Relaxed surfaces of La4Ge3 (I-43d)

Miller indices refer to the conventional cell with roughly a = 9.4 Å. A slab's termination, or an adsorbate's site, needn't be the most stable one. Unless it was free, the lattice is the bulk crystal's, which may come from another functional.

A (310) slab (24 Ge and 32 La atoms), relaxed in r2SCAN with the first 24 atoms held:
56
Lattice="9.3969 0 0 -4.6985 14.8579 0 0 0 26.7652" pbc="T T F"
La 4.082 7.039 11.127
La 1.733 14.468 11.127
La 4.082 3.361 11.199
Ge 1.175 5.2 11.163
La -2.965 10.79 11.199
Ge 7.048 2.6 11.534
La 0.616 8.208 11.516
Ge 4.698 13.744 11.534
La -1.733 14.079 12.296
Ge 3.524 9.658 12.649
La 7.664 5.237 13.002
Ge 2.349 1.857 13.763
Ge 4.698 5.572 13.763
La 0.616 11.107 13.781
La 8.781 1.096 14.098
La 6.432 8.525 14.098
Ge 1.175 14.115 14.135
La 1.733 4.847 14.171
La 4.082 12.276 14.171
La 5.315 2.265 14.488
Ge 0 7.8 14.506
Ge -2.349 11.515 14.506
La 2.965 8.135 15.267
Ge -1.175 3.714 15.62
Ge -0.211 2.801 8.014
La 5.124 8.165 7.962
La 6.262 1.93 8.212
La 1.924 5.228 8.234
Ge -3.217 11.162 8.219
Ge 2.273 13.826 8.18
La -0.606 13.085 8.287
La -0.664 9.452 8.503
La -4.207 14.254 8.479
Ge 4.859 5.051 8.702
Ge 2.235 8.327 8.706
La 7.782 5.072 9.391
Ge 3.483 0.738 9.683
La 2.955 11.182 9.789
Ge -2.32 7.845 10.646
La 0.601 2.158 10.775
Ge 0.039 11.478 10.808
La -1.705 14.188 15.938
La 5.252 5.113 16.738
Ge 2.554 10.646 16.877
Ge 4.619 14.681 16.898
La 1.879 2.609 16.989
La -0.602 6.31 17.007
La -0.558 9.926 17.03
La 1.645 13.625 17.221
Ge 6.087 8.127 17.261
Ge 4.847 1.807 17.393
Ge 2.332 5.769 17.378
La 5.526 11.505 17.462
La 7.667 2.081 18.031
Ge -1.075 12.466 18.208
La 3.462 8.264 18.625

A (211) slab (18 Ge and 24 La atoms), relaxed in r2SCAN with the first 16 atoms held:
42
Lattice="8.138 0 0 0 13.2893 0 0 0 27.1488" pbc="T T F"
La 5.07 9.096 11.656
La 1.001 10.838 11.656
La 2.423 3.322 12.159
La 6.492 3.322 12.159
Ge 0.678 0.831 12.639
Ge 4.747 5.814 12.639
La 2.357 7.516 13.574
Ge 7.46 9.136 13.598
Ge 3.391 10.798 13.598
La 6.426 12.418 13.574
Ge 4.747 1.661 14.077
Ge 0.678 4.983 14.077
La 2.357 0 15.083
La 6.426 6.645 15.083
La 7.782 2.451 15.493
La 3.713 4.194 15.493
La 2.544 2.065 8.063
La 7.927 9.988 8.515
La 3.869 10.174 8.522
Ge 1.788 12.473 8.782
Ge 5.872 7.901 8.887
La 7.572 0.946 9.743
Ge 0.808 3.842 9.706
La 3.788 5.795 9.686
Ge 4.682 2.618 9.896
Ge 2.045 8.386 10.184
Ge 6.098 11.632 10.33
La 7.833 6.537 10.884
La 3.661 13.284 11.207
La 5.061 9.876 15.903
La 1.128 9.864 16.306
Ge 3.248 7.329 16.482
Ge 7.481 12.503 16.691
Ge 6.173 4.235 17.343
La 4.98 1.196 17.364
Ge 2.102 2.493 17.388
La 0.801 5.602 17.404
Ge 3.501 11.759 17.847
Ge 7.138 8.293 17.876
La 4.969 6.518 18.698
La 1.26 0.133 18.802
La 6.212 10.965 18.933

A (431) slab (36 Ge and 48 La atoms), relaxed in r2SCAN with the first 35 atoms held:
84
Lattice="8.138 0 0 2.7127 27.6638 0 0 0 28.8269" pbc="T T F"
La 9.139 22.71 11.944
Ge 6.103 7.98 12.208
La 7.782 10.552 12.427
Ge 4.747 1.729 12.899
La 5.07 5.154 12.865
Ge 4.747 12.103 12.899
Ge 7.46 25.004 13.13
La 1.001 6.829 13.349
Ge 8.816 13.699 13.36
Ge 6.103 17.157 13.36
La 3.713 9.297 13.635
La 3.78 19.684 13.59
La 7.849 19.684 13.59
La 5.07 23.129 13.635
La 3.713 15.262 13.787
Ge 0.678 0.532 14.051
La 2.357 3.105 14.27
Ge 7.46 4.655 14.742
Ge 10.172 21.945 14.742
La 10.495 25.37 14.708
Ge 2.034 17.556 14.972
Ge 3.391 6.251 15.203
Ge 8.816 9.709 15.203
La 6.426 27.044 15.192
La 2.423 12.236 15.433
La 6.492 12.236 15.433
La 6.426 1.849 15.478
La 7.782 15.681 15.478
La 6.426 7.814 15.63
Ge 6.103 20.748 15.894
La 7.782 23.32 16.113
Ge 4.747 14.497 16.585
La 5.07 17.922 16.551
Ge 4.747 24.871 16.585
Ge 4.747 10.108 16.815
La 6.603 1.9 8.223
Ge 9.036 22.988 8.807
La 10.336 25.665 8.829
La 8.006 20.09 9.196
Ge 7.615 27.297 9.283
Ge 7.392 17.125 9.543
Ge 5.877 4.486 9.691
Ge 0.633 0.867 9.79
La 3.608 21.832 9.76
La 6.61 24.326 10.031
La 3.519 2.49 10.107
La 7.945 6.807 10.058
La 3.894 7.022 10.142
Ge 3.548 15.266 10.673
La 4.892 18.001 10.672
Ge 1.813 9.032 11.009
La 2.521 12.563 11.075
Ge 2.064 19.73 11.163
Ge 2.041 4.893 11.308
Ge 6.151 21.222 11.38
Ge 3.513 24.56 11.399
La 6.341 14.491 11.458
La 5.148 27.134 11.734
La 7.759 3.015 11.782
La 9.254 16.767 11.76
La 9.233 27.198 11.809
Ge 3.47 2.262 16.986
La 9.162 19.571 17.015
La 1.131 4.669 17.249
La 2.409 8.272 17.224
La 3.734 21.969 17.241
Ge 8.833 26.405 17.186
La 5.437 4.775 17.307
La 1.008 0.416 17.387
Ge 8.595 13.286 17.643
La 2.227 15.895 17.936
La 7.431 10.224 18.121
Ge 7.852 7.146 18.159
Ge 7.568 17.383 18.311
Ge 7.335 2.612 18.383
Ge 3.47 19.046 18.825
La 6.432 14.731 18.95
Ge 8.751 22.356 18.869
La 5.134 0.925 19.016
La 2.547 24.726 18.997
La 6.562 24.62 19.08
La 6.273 20.284 19.26
Ge 4.574 22.747 20.184
La 2.39 20.928 20.757

A (210) slab (30 Ge and 40 La atoms), relaxed in r2SCAN:
70
Lattice="9.3969 0 0 0 21.0122 0 0 0 25.6979" pbc="T T F"
La 6.808 19.773 7.82
La 0.515 1.473 8.019
Ge 0.225 19.484 8.26
La 2.83 10.408 8.562
Ge 1.61 4.29 8.718
Ge 7.025 1.509 8.817
La 4.099 2.427 8.809
La 4.184 6.067 8.905
Ge 6.999 6.874 9.098
Ge 8.223 14.822 9.133
La 3.001 18.975 9.16
La 0.509 7.196 9.398
Ge 0.081 10.564 9.403
La 6.461 9.765 9.495
La 1.504 13.495 9.907
Ge 4.479 12.471 10.018
La 5.414 15.64 10.047
La 7.678 4.056 10.356
La 8.891 17.315 10.382
Ge 5.874 18.847 10.49
Ge 2.431 0.579 10.65
Ge 3.472 8.37 10.571
Ge 2.478 16.331 10.909
La 8.845 20.771 11.046
La 7.512 12.742 11.061
Ge 4.756 4.213 11.29
La 5.407 0.756 11.547
La 1.727 3.454 11.596
La 6.4 7.067 12.139
Ge 9.389 6.313 12.302
La 0.389 9.683 12.282
La 3.833 10.779 12.503
La 2.936 18.656 12.724
Ge 8.269 2.101 12.849
Ge 6.782 10.032 12.757
Ge 1.067 12.607 12.849
Ge 6.782 15.183 12.941
La 2.936 6.558 12.974
La 3.833 14.436 13.195
La 0.389 15.531 13.416
Ge 9.389 18.901 13.396
La 6.4 18.148 13.559
La 1.727 0.748 14.102
La 5.407 3.446 14.151
Ge 4.756 21.001 14.408
La 7.512 12.473 14.637
La 8.845 4.444 14.652
Ge 2.478 8.883 14.789
Ge 2.431 3.623 15.048
Ge 3.472 16.845 15.127
Ge 5.874 6.368 15.208
La 7.678 0.146 15.341
La 8.891 7.899 15.316
La 5.414 9.575 15.651
Ge 4.479 12.744 15.68
La 1.504 11.72 15.791
La 6.461 15.449 16.203
Ge 0.081 14.651 16.295
La 0.509 18.018 16.3
La 3.001 6.239 16.538
Ge 8.223 10.392 16.564
Ge 6.999 18.341 16.6
La 4.184 19.148 16.793
La 4.099 1.775 16.889
Ge 7.025 2.693 16.88
Ge 1.61 20.925 16.98
La 2.83 14.807 17.135
Ge 0.225 5.73 17.438
La 0.515 2.73 17.679
La 6.808 5.442 17.878
